Relaxed structures: P63mc BeO(0001)A on P42/mnm MgF2(101)

8 cells of BeO(0001)A on 2 of MgF2(101), with [11-20] along [10-1]; the film is strained by +2.2% and −1.5% in the plane and +0.0% along its normal. The learned potential PET-MAD placed the film on the substrate, for up to three pairs of terminations. DFT then relaxed up to 6 Å on each side of the interface, with the rest of the substrate held and the rest of the film rigid, and the same atoms of each slab alone.

The interface (72 Be, 64 F, 32 Mg and 72 O atoms), relaxed in r2SCAN+rVV10:
240
Lattice="0 5.495 0 -9.1727 0 0 0 0 53.76" pbc="T T F"
F -8.264 2.258 7.233
F -3.678 2.258 7.233
F -7.792 5.004 7.231
F -3.205 5.004 7.231
Mg -9.043 0.723 8.021
Mg -4.457 0.723 8.021
Mg -7.01 3.471 8.02
Mg -2.424 3.471 8.02
F -5.986 1.837 8.686
F -1.399 1.837 8.686
F -5.483 4.585 8.688
F -0.896 4.585 8.688
F -8.271 0.598 9.81
F -3.684 0.598 9.81
F -7.782 3.345 9.81
F -3.196 3.345 9.81
Mg -6.859 1.75 10.521
Mg -2.273 1.75 10.521
Mg -4.607 4.497 10.521
Mg -0.021 4.497 10.521
F -5.982 0.156 11.286
F -1.395 0.156 11.286
F -5.484 2.903 11.286
F -0.897 2.903 11.286
F -7.784 1.682 12.296
F -3.198 1.682 12.296
F -8.268 4.429 12.296
F -3.682 4.429 12.296
Mg -6.88 0.093 13.06
Mg -2.293 0.093 13.06
Mg -4.586 2.84 13.06
Mg 0 2.84 13.06
F -5.491 1.252 13.825
F -0.905 1.252 13.825
F -5.975 3.999 13.825
F -1.388 3.999 13.825
F -7.784 0.015 14.822
F -3.198 0.015 14.822
F -8.268 2.762 14.822
F -3.682 2.762 14.822
Mg -4.586 1.173 15.587
Mg 0 1.173 15.587
Mg -6.88 3.921 15.587
Mg -2.293 3.921 15.587
F -5.975 2.332 16.351
F -1.388 2.332 16.351
F -5.491 5.08 16.351
F -0.905 5.08 16.351
F -8.268 1.095 17.348
F -3.682 1.095 17.348
F -7.784 3.842 17.348
F -3.198 3.842 17.348
Mg -6.88 2.254 18.113
Mg -2.293 2.254 18.113
Mg -4.586 5.001 18.113
Mg 0 5.001 18.113
F -5.975 0.665 18.878
F -1.388 0.665 18.878
F -5.491 3.413 18.878
F -0.905 3.413 18.878
F -7.784 2.175 19.874
F -3.198 2.175 19.874
F -8.268 4.923 19.874
F -3.682 4.923 19.874
Mg -6.88 0.587 20.639
Mg -2.293 0.587 20.639
Mg -4.586 3.334 20.639
Mg 0 3.334 20.639
F -0.971 1.806 21.402
F -1.322 4.554 21.402
F -5.527 1.767 21.49
F -5.938 4.515 21.49
F -7.9 0.424 22.319
F -3.567 3.174 22.32
F -3.184 0.516 22.428
F -8.281 3.262 22.428
Mg -0.091 1.66 23.116
Mg -2.204 4.409 23.115
Mg -4.56 1.704 23.273
Mg -6.903 4.45 23.273
F -0.941 0.135 24.108
F -5.599 0.213 24.133
F -1.353 2.885 24.107
F -5.867 2.957 24.13
F -8.047 1.534 24.53
F -3.42 4.292 24.531
F -3.65 1.551 25.161
F -7.81 4.285 25.158
Mg -8.903 0.305 25.782
Mg -7.04 2.549 25.781
Mg -2.559 3.072 25.785
Mg -4.427 5.312 25.782
O -8.037 1.467 27.025
O -3.431 4.243 27.028
F -5.792 0.018 27.085
F -1.341 2.423 27.076
F -5.661 2.748 27.072
F -0.929 5.112 27.072
Be -7.992 1.343 28.504
Be -3.41 4.086 28.503
Be -1.164 2.63 28.595
Be -5.708 2.666 28.599
Be -1.117 5.327 28.591
Be -5.747 5.46 28.612
Be -3.436 1.278 29.005
Be -8.033 4.043 29.004
O -1.886 1.231 29.181
O -6.469 1.322 29.194
O -8.799 2.692 29.198
O -4.169 2.654 29.177
O -6.48 4.05 29.174
O -1.883 4.004 29.187
O -8.758 5.412 29.195
O -4.21 5.434 29.215
Be -6.493 1.303 30.8
Be -1.876 1.269 30.837
Be -8.802 2.645 30.832
Be -4.201 2.689 30.823
Be -6.466 4.043 30.837
Be -1.906 4.025 30.797
Be -8.788 5.439 30.829
Be -4.213 5.393 30.84
O -8.035 1.296 31.376
O -3.443 1.291 31.355
O -5.736 2.673 31.373
O -1.159 2.651 31.376
O -8.03 4.039 31.355
O -3.448 4.039 31.374
O -5.747 5.415 31.379
O -1.15 5.402 31.377
Be -8.02 1.29 33.009
Be -3.433 1.29 33.009
Be -5.726 2.664 33.009
Be -1.14 2.664 33.009
Be -8.02 4.038 33.009
Be -3.433 4.038 33.009
Be -5.726 5.411 33.009
Be -1.14 5.411 33.009
O -6.477 1.29 33.541
O -1.891 1.29 33.541
O -8.77 2.664 33.541
O -4.184 2.664 33.541
O -6.477 4.038 33.541
O -1.891 4.038 33.541
O -8.77 5.412 33.541
O -4.184 5.412 33.541
Be -6.489 1.291 35.192
Be -1.903 1.291 35.192
Be -8.782 2.664 35.192
Be -4.196 2.664 35.192
Be -6.489 4.038 35.192
Be -1.903 4.038 35.192
Be -8.782 5.412 35.192
Be -4.196 5.412 35.192
O -8.031 1.29 35.724
O -3.445 1.29 35.724
O -5.738 2.664 35.724
O -1.152 2.664 35.724
O -8.031 4.038 35.724
O -3.445 4.038 35.724
O -5.738 5.412 35.724
O -1.152 5.412 35.724
Be -8.02 1.29 37.374
Be -3.433 1.29 37.374
Be -5.726 2.664 37.374
Be -1.14 2.664 37.374
Be -8.02 4.038 37.374
Be -3.433 4.038 37.374
Be -5.726 5.411 37.374
Be -1.14 5.411 37.374
O -6.477 1.29 37.906
O -1.891 1.29 37.906
O -8.77 2.664 37.906
O -4.184 2.664 37.906
O -6.477 4.038 37.906
O -1.891 4.038 37.906
O -8.77 5.412 37.906
O -4.184 5.412 37.906
Be -6.489 1.291 39.557
Be -1.903 1.291 39.557
Be -8.782 2.664 39.557
Be -4.196 2.664 39.557
Be -6.489 4.038 39.557
Be -1.903 4.038 39.557
Be -8.782 5.412 39.557
Be -4.196 5.412 39.557
O -8.031 1.29 40.089
O -3.445 1.29 40.089
O -5.738 2.664 40.089
O -1.152 2.664 40.089
O -8.031 4.038 40.089
O -3.445 4.038 40.089
O -5.738 5.412 40.089
O -1.152 5.412 40.089
Be -8.02 1.29 41.739
Be -3.433 1.29 41.739
Be -5.726 2.664 41.739
Be -1.14 2.664 41.739
Be -8.02 4.038 41.739
Be -3.433 4.038 41.739
Be -5.726 5.411 41.739
Be -1.14 5.411 41.739
O -6.477 1.29 42.271
O -1.891 1.29 42.271
O -8.77 2.664 42.271
O -4.184 2.664 42.271
O -6.477 4.038 42.271
O -1.891 4.038 42.271
O -8.77 5.412 42.271
O -4.184 5.412 42.271
Be -6.474 1.262 43.906
Be -1.888 1.321 43.906
Be -8.816 2.665 43.903
Be -4.195 2.665 43.908
Be -1.888 4.01 43.906
Be -6.475 4.068 43.906
Be -8.781 5.412 43.908
Be -4.229 5.412 43.903
O -1.157 2.665 44.411
O -5.743 5.412 44.411
O -8.042 1.275 44.461
O -3.456 1.307 44.461
O -5.724 2.665 44.461
O -3.455 4.023 44.461
O -8.043 4.054 44.461
O -1.138 5.413 44.461
Be -3.298 1.037 46.035
Be -7.882 1.545 46.033
Be -5.989 2.666 46.045
Be -7.885 3.785 46.035
Be -3.295 4.293 46.033
Be -1.402 5.413 46.045
Be -1.142 2.664 46.151
Be -5.729 5.412 46.151
O -6.466 1.296 46.55
O -1.883 1.286 46.552
O -8.772 2.663 46.554
O -6.469 4.034 46.552
O -1.88 4.043 46.55
O -4.186 5.411 46.554

The strained slab of P63mc BeO(0001)A alone (72 Be and 72 O atoms), relaxed in r2SCAN+rVV10:
144
Lattice="0 5.495 0 -9.1727 0 0 0 0 33.6" pbc="T T F"
O -0.338 1.297 7.279
O -4.924 4.043 7.279
Be -0.999 0.153 8.251
Be -8.197 1.296 8.264
Be -0.999 2.44 8.251
Be -5.586 2.899 8.252
Be -3.61 4.043 8.265
Be -5.585 5.186 8.251
O -6.488 1.296 8.594
O -1.901 4.045 8.593
Be -3.439 1.296 8.859
Be -8.025 4.044 8.859
O -1.927 1.296 9.028
O -4.161 2.63 9.029
O -8.747 2.71 9.029
O -6.513 4.044 9.028
O -8.746 5.378 9.03
O -4.16 5.457 9.029
Be -6.492 1.297 10.421
Be -1.905 4.044 10.421
Be -1.881 1.297 10.634
Be -8.791 2.655 10.633
Be -4.204 2.686 10.633
Be -6.467 4.044 10.635
Be -8.79 5.434 10.633
Be -4.204 5.402 10.633
O -8.016 1.297 11.116
O -5.748 2.654 11.117
O -1.162 2.687 11.117
O -3.429 4.044 11.116
O -5.748 5.434 11.117
O -1.162 5.402 11.117
O -3.443 1.297 11.156
O -8.03 4.044 11.156
Be -8.018 1.297 12.767
Be -3.432 1.297 12.767
Be -5.725 2.67 12.767
Be -1.139 2.67 12.767
Be -8.018 4.044 12.767
Be -3.432 4.044 12.767
Be -5.725 5.418 12.767
Be -1.139 5.418 12.767
O -6.476 1.297 13.299
O -1.89 1.297 13.299
O -8.769 2.671 13.299
O -4.183 2.671 13.299
O -6.476 4.045 13.299
O -1.89 4.045 13.299
O -8.769 5.418 13.299
O -4.183 5.418 13.299
Be -6.488 1.297 14.949
Be -1.901 1.297 14.949
Be -8.781 2.671 14.949
Be -4.194 2.671 14.949
Be -6.488 4.045 14.949
Be -1.901 4.045 14.949
Be -8.781 5.418 14.949
Be -4.194 5.418 14.949
O -8.03 1.297 15.482
O -3.444 1.297 15.482
O -5.737 2.671 15.482
O -1.151 2.671 15.482
O -8.03 4.045 15.482
O -3.444 4.045 15.482
O -5.737 5.418 15.482
O -1.151 5.418 15.482
Be -8.018 1.297 17.132
Be -3.432 1.297 17.132
Be -5.725 2.67 17.132
Be -1.139 2.67 17.132
Be -8.018 4.044 17.132
Be -3.432 4.044 17.132
Be -5.725 5.418 17.132
Be -1.139 5.418 17.132
O -6.476 1.297 17.664
O -1.89 1.297 17.664
O -8.769 2.671 17.664
O -4.183 2.671 17.664
O -6.476 4.045 17.664
O -1.89 4.045 17.664
O -8.769 5.418 17.664
O -4.183 5.418 17.664
Be -6.488 1.297 19.314
Be -1.901 1.297 19.314
Be -8.781 2.671 19.314
Be -4.194 2.671 19.314
Be -6.488 4.045 19.314
Be -1.901 4.045 19.314
Be -8.781 5.418 19.314
Be -4.194 5.418 19.314
O -8.03 1.297 19.847
O -3.444 1.297 19.847
O -5.737 2.671 19.847
O -1.151 2.671 19.847
O -8.03 4.045 19.847
O -3.444 4.045 19.847
O -5.737 5.418 19.847
O -1.151 5.418 19.847
Be -8.018 1.297 21.497
Be -3.432 1.297 21.497
Be -5.725 2.67 21.497
Be -1.139 2.67 21.497
Be -8.018 4.044 21.497
Be -3.432 4.044 21.497
Be -5.725 5.418 21.497
Be -1.139 5.418 21.497
O -6.476 1.297 22.029
O -1.89 1.297 22.029
O -8.769 2.671 22.029
O -4.183 2.671 22.029
O -6.476 4.045 22.029
O -1.89 4.045 22.029
O -8.769 5.418 22.029
O -4.183 5.418 22.029
Be -6.473 1.269 23.664
Be -1.887 1.327 23.664
Be -8.815 2.671 23.661
Be -4.194 2.672 23.666
Be -1.886 4.016 23.664
Be -6.473 4.075 23.664
Be -8.78 5.419 23.666
Be -4.228 5.419 23.661
O -8.04 1.282 24.219
O -3.455 1.313 24.219
O -5.723 2.672 24.219
O -1.156 2.671 24.169
O -3.454 4.029 24.219
O -8.041 4.061 24.219
O -5.742 5.419 24.169
O -1.136 5.42 24.219
Be -3.297 1.044 25.793
Be -7.88 1.552 25.791
Be -5.987 2.672 25.803
Be -7.883 3.791 25.793
Be -3.294 4.299 25.791
Be -1.401 5.42 25.803
Be -1.141 2.671 25.909
Be -5.728 5.418 25.909
O -6.465 1.302 26.308
O -1.882 1.293 26.31
O -8.771 2.67 26.312
O -6.468 4.04 26.31
O -1.879 4.05 26.308
O -4.185 5.417 26.312

The interface (72 Be, 64 F, 32 Mg and 72 O atoms), relaxed in r2SCAN+rVV10:
240
Lattice="0 5.495 0 -9.1727 0 0 0 0 53.76" pbc="T T F"
F -8.264 2.258 7.271
F -3.678 2.258 7.271
F -7.792 5.004 7.269
F -3.205 5.004 7.269
Mg -9.043 0.723 8.059
Mg -4.457 0.723 8.059
Mg -7.01 3.471 8.057
Mg -2.424 3.471 8.057
F -5.986 1.837 8.724
F -1.399 1.837 8.724
F -5.483 4.585 8.726
F -0.896 4.585 8.726
F -8.271 0.598 9.848
F -3.684 0.598 9.848
F -7.782 3.345 9.848
F -3.196 3.345 9.848
Mg -6.859 1.75 10.558
Mg -2.273 1.75 10.558
Mg -4.607 4.497 10.559
Mg -0.021 4.497 10.559
F -5.982 0.156 11.323
F -1.395 0.156 11.323
F -5.484 2.903 11.323
F -0.897 2.903 11.323
F -7.784 1.682 12.334
F -3.198 1.682 12.334
F -8.268 4.429 12.334
F -3.682 4.429 12.334
Mg -6.88 0.093 13.098
Mg -2.293 0.093 13.098
Mg -4.586 2.84 13.098
Mg 0 2.84 13.098
F -5.491 1.252 13.863
F -0.905 1.252 13.863
F -5.975 3.999 13.863
F -1.388 3.999 13.863
F -7.784 0.015 14.86
F -3.198 0.015 14.86
F -8.268 2.762 14.86
F -3.682 2.762 14.86
Mg -4.586 1.173 15.625
Mg 0 1.173 15.625
Mg -6.88 3.921 15.625
Mg -2.293 3.921 15.625
F -5.975 2.332 16.389
F -1.388 2.332 16.389
F -5.491 5.08 16.389
F -0.905 5.08 16.389
F -8.268 1.095 17.386
F -3.682 1.095 17.386
F -7.784 3.842 17.386
F -3.198 3.842 17.386
Mg -6.88 2.254 18.151
Mg -2.293 2.254 18.151
Mg -4.586 5.001 18.151
Mg 0 5.001 18.151
F -5.975 0.665 18.915
F -1.388 0.665 18.915
F -5.491 3.413 18.915
F -0.905 3.413 18.915
F -7.784 2.175 19.912
F -3.198 2.175 19.912
F -8.268 4.923 19.912
F -3.682 4.923 19.912
Mg -6.88 0.587 20.677
Mg -2.293 0.587 20.677
Mg -4.586 3.334 20.677
Mg 0 3.334 20.677
F -0.882 1.724 21.395
F -5.987 4.488 21.428
F -5.456 1.728 21.469
F -1.405 4.478 21.452
F -7.795 0.525 22.446
F -8.25 3.238 22.448
F -3.15 0.517 22.523
F -3.704 3.311 22.454
Mg -4.474 1.719 23.24
Mg -0.062 1.666 23.19
Mg -6.906 4.434 23.156
Mg -2.285 4.343 23.304
F -0.872 0.029 23.917
F -5.521 0.147 23.905
F -1.391 2.787 23.885
F -5.923 2.871 23.913
F -8.262 1.503 25.012
F -7.764 4.288 25.013
F -3.213 4.377 25.114
F -3.778 1.649 25.301
Mg -6.847 2.639 25.561
Mg -4.673 5.421 25.591
Mg -0.093 5.38 25.643
F -5.987 1.113 26.429
F -5.572 3.864 26.411
F -1.308 1.134 26.506
F -0.975 3.896 26.487
Mg -2.975 2.47 27.032
Be -5.609 1.062 28.049
Be -0.91 1.161 28.076
Be -5.528 3.907 28.07
Be -0.847 3.85 28.062
O -3.978 1.061 28.254
Be -3.189 5.225 28.343
O -3.938 3.878 28.355
O -8.58 1.173 28.459
Be -7.841 2.49 28.453
O -6.25 2.494 28.51
O -1.627 2.516 28.513
O -8.547 3.812 28.514
O -1.645 5.241 28.549
O -6.144 5.22 28.559
Be -8.551 1.057 30.071
Be -3.971 1.151 30.061
Be -1.668 2.498 30.093
Be -3.96 3.815 30.061
Be -8.543 3.91 30.095
Be -6.264 5.228 30.094
Be -6.229 2.489 30.175
Be -1.634 5.236 30.168
O -7.784 2.48 30.642
O -3.217 2.48 30.631
O -3.226 5.239 30.592
O -5.481 1.126 30.656
O -0.916 1.113 30.673
O -5.48 3.845 30.665
O -0.918 3.868 30.683
O -7.791 5.237 30.676
Be -5.485 1.113 32.292
Be -0.899 1.113 32.292
Be -7.778 2.487 32.292
Be -3.192 2.487 32.292
Be -5.485 3.861 32.292
Be -0.899 3.861 32.292
Be -7.778 5.234 32.292
Be -3.192 5.234 32.292
O -8.529 1.113 32.824
O -3.943 1.113 32.824
O -6.236 2.487 32.824
O -1.649 2.487 32.824
O -8.529 3.861 32.824
O -3.943 3.861 32.824
O -6.236 5.234 32.824
O -1.649 5.234 32.824
Be -8.541 1.113 34.474
Be -3.954 1.113 34.474
Be -6.247 2.487 34.474
Be -1.661 2.487 34.474
Be -8.541 3.861 34.474
Be -3.954 3.861 34.474
Be -6.247 5.235 34.474
Be -1.661 5.235 34.474
O -5.497 1.113 35.007
O -0.91 1.113 35.007
O -7.79 2.487 35.007
O -3.204 2.487 35.007
O -5.497 3.861 35.007
O -0.91 3.861 35.007
O -7.79 5.235 35.007
O -3.204 5.235 35.007
Be -5.485 1.113 36.657
Be -0.899 1.113 36.657
Be -7.778 2.487 36.657
Be -3.192 2.487 36.657
Be -5.485 3.861 36.657
Be -0.899 3.861 36.657
Be -7.778 5.234 36.657
Be -3.192 5.234 36.657
O -8.529 1.113 37.189
O -3.943 1.113 37.189
O -6.236 2.487 37.189
O -1.649 2.487 37.189
O -8.529 3.861 37.189
O -3.943 3.861 37.189
O -6.236 5.234 37.189
O -1.649 5.234 37.189
Be -8.541 1.113 38.84
Be -3.954 1.113 38.84
Be -6.247 2.487 38.84
Be -1.661 2.487 38.84
Be -8.541 3.861 38.84
Be -3.954 3.861 38.84
Be -6.247 5.235 38.84
Be -1.661 5.235 38.84
O -5.497 1.113 39.372
O -0.91 1.113 39.372
O -7.79 2.487 39.372
O -3.204 2.487 39.372
O -5.497 3.861 39.372
O -0.91 3.861 39.372
O -7.79 5.235 39.372
O -3.204 5.235 39.372
Be -5.485 1.113 41.022
Be -0.899 1.113 41.022
Be -7.778 2.487 41.022
Be -3.192 2.487 41.022
Be -5.485 3.861 41.022
Be -0.899 3.861 41.022
Be -7.778 5.234 41.022
Be -3.192 5.234 41.022
O -8.529 1.113 41.554
O -3.943 1.113 41.554
O -6.236 2.487 41.554
O -1.649 2.487 41.554
O -8.529 3.861 41.554
O -3.943 3.861 41.554
O -6.236 5.234 41.554
O -1.649 5.234 41.554
Be -8.539 1.121 43.204
Be -3.952 1.109 43.203
Be -6.259 2.489 43.206
Be -1.66 2.489 43.169
Be -8.538 3.857 43.203
Be -3.953 3.869 43.204
Be -6.246 5.237 43.169
Be -1.673 5.237 43.206
O -5.5 1.119 43.7
O -0.915 1.112 43.701
O -3.205 2.489 43.697
O -5.501 3.859 43.701
O -0.914 3.866 43.7
O -7.791 5.236 43.697
O -7.796 2.489 43.825
O -3.21 5.236 43.825
Be -5.531 1.024 45.315
Be -0.945 1.21 45.315
Be -3.077 2.49 45.304
Be -0.945 3.771 45.315
Be -5.532 3.957 45.315
Be -7.663 5.238 45.304
Be -7.784 2.49 45.568
Be -3.198 5.238 45.568
O -1.634 2.491 45.801
O -6.22 5.238 45.801
O -8.578 1.019 45.961
O -3.991 1.216 45.96
O -6.168 2.491 45.961
O -3.991 3.766 45.961
O -8.577 3.963 45.96
O -1.582 5.238 45.961
Be -4.719 2.491 46.523
Be -0.132 5.239 46.523

The strained slab of P63mc BeO(0001)A alone (72 Be and 72 O atoms), relaxed in r2SCAN+rVV10:
144
Lattice="0 5.495 0 -9.1727 0 0 0 0 32" pbc="T T F"
Be -5.471 1.075 6.877
Be -0.884 1.164 6.877
Be -7.821 2.493 6.882
Be -0.885 3.823 6.877
Be -5.471 3.911 6.877
Be -3.234 5.241 6.882
O -6.231 2.493 7.034
O -1.644 5.241 7.034
O -3.97 1.055 7.075
O -8.556 1.184 7.075
O -1.602 2.494 7.07
O -8.556 3.803 7.074
O -3.97 3.931 7.075
O -6.188 5.241 7.07
Be -8.521 1.089 8.672
Be -3.934 1.15 8.672
Be -1.699 2.493 8.666
Be -3.934 3.836 8.672
Be -8.52 3.898 8.672
Be -6.286 5.24 8.666
Be -6.241 2.493 8.779
Be -1.655 5.24 8.779
O -5.5 1.127 9.245
O -0.913 1.112 9.245
O -5.5 3.859 9.245
O -0.913 3.874 9.245
O -7.779 2.493 9.25
O -3.205 2.493 9.262
O -7.792 5.241 9.262
O -3.192 5.241 9.25
Be -5.482 1.12 10.889
Be -0.895 1.12 10.889
Be -7.775 2.494 10.889
Be -3.188 2.494 10.889
Be -5.482 3.867 10.889
Be -0.895 3.867 10.889
Be -7.775 5.241 10.889
Be -3.188 5.241 10.889
O -8.525 1.12 11.42
O -3.939 1.12 11.42
O -6.232 2.494 11.42
O -1.646 2.494 11.42
O -8.525 3.868 11.42
O -3.939 3.868 11.42
O -6.232 5.241 11.42
O -1.646 5.241 11.42
Be -8.537 1.12 13.071
Be -3.951 1.12 13.071
Be -6.244 2.494 13.071
Be -1.658 2.494 13.071
Be -8.537 3.868 13.071
Be -3.951 3.868 13.071
Be -6.244 5.242 13.071
Be -1.658 5.242 13.071
O -5.493 1.12 13.604
O -0.907 1.12 13.604
O -7.787 2.494 13.604
O -3.2 2.494 13.604
O -5.493 3.868 13.604
O -0.907 3.868 13.604
O -7.787 5.241 13.604
O -3.2 5.241 13.604
Be -5.482 1.12 15.254
Be -0.895 1.12 15.254
Be -7.775 2.494 15.254
Be -3.188 2.494 15.254
Be -5.482 3.867 15.254
Be -0.895 3.867 15.254
Be -7.775 5.241 15.254
Be -3.188 5.241 15.254
O -8.525 1.12 15.786
O -3.939 1.12 15.786
O -6.232 2.494 15.786
O -1.646 2.494 15.786
O -8.525 3.868 15.786
O -3.939 3.868 15.786
O -6.232 5.241 15.786
O -1.646 5.241 15.786
Be -8.537 1.12 17.436
Be -3.951 1.12 17.436
Be -6.244 2.494 17.436
Be -1.658 2.494 17.436
Be -8.537 3.868 17.436
Be -3.951 3.868 17.436
Be -6.244 5.242 17.436
Be -1.658 5.242 17.436
O -5.493 1.12 17.969
O -0.907 1.12 17.969
O -7.787 2.494 17.969
O -3.2 2.494 17.969
O -5.493 3.868 17.969
O -0.907 3.868 17.969
O -7.787 5.241 17.969
O -3.2 5.241 17.969
Be -5.482 1.12 19.619
Be -0.895 1.12 19.619
Be -7.775 2.494 19.619
Be -3.188 2.494 19.619
Be -5.482 3.867 19.619
Be -0.895 3.867 19.619
Be -7.775 5.241 19.619
Be -3.188 5.241 19.619
O -8.525 1.12 20.151
O -3.939 1.12 20.151
O -6.232 2.494 20.151
O -1.646 2.494 20.151
O -8.525 3.868 20.151
O -3.939 3.868 20.151
O -6.232 5.241 20.151
O -1.646 5.241 20.151
Be -8.536 1.128 21.8
Be -3.948 1.116 21.8
Be -6.256 2.496 21.802
Be -1.656 2.496 21.766
Be -8.535 3.863 21.8
Be -3.949 3.875 21.8
Be -6.243 5.244 21.766
Be -1.669 5.243 21.802
O -5.497 1.126 22.297
O -0.911 1.119 22.297
O -3.201 2.495 22.294
O -5.498 3.866 22.297
O -0.91 3.873 22.297
O -7.788 5.243 22.294
O -7.793 2.495 22.421
O -3.207 5.243 22.421
Be -5.527 1.031 23.912
Be -0.942 1.216 23.912
Be -3.073 2.497 23.901
Be -0.941 3.778 23.912
Be -5.528 3.964 23.912
Be -7.659 5.244 23.901
Be -7.781 2.497 24.165
Be -3.194 5.245 24.165
O -1.63 2.497 24.398
O -6.217 5.245 24.398
O -8.574 1.026 24.558
O -3.987 1.223 24.557
O -6.165 2.498 24.558
O -3.988 3.773 24.558
O -8.574 3.97 24.557
O -1.578 5.245 24.558
Be -4.715 2.498 25.119
Be -0.129 5.246 25.119
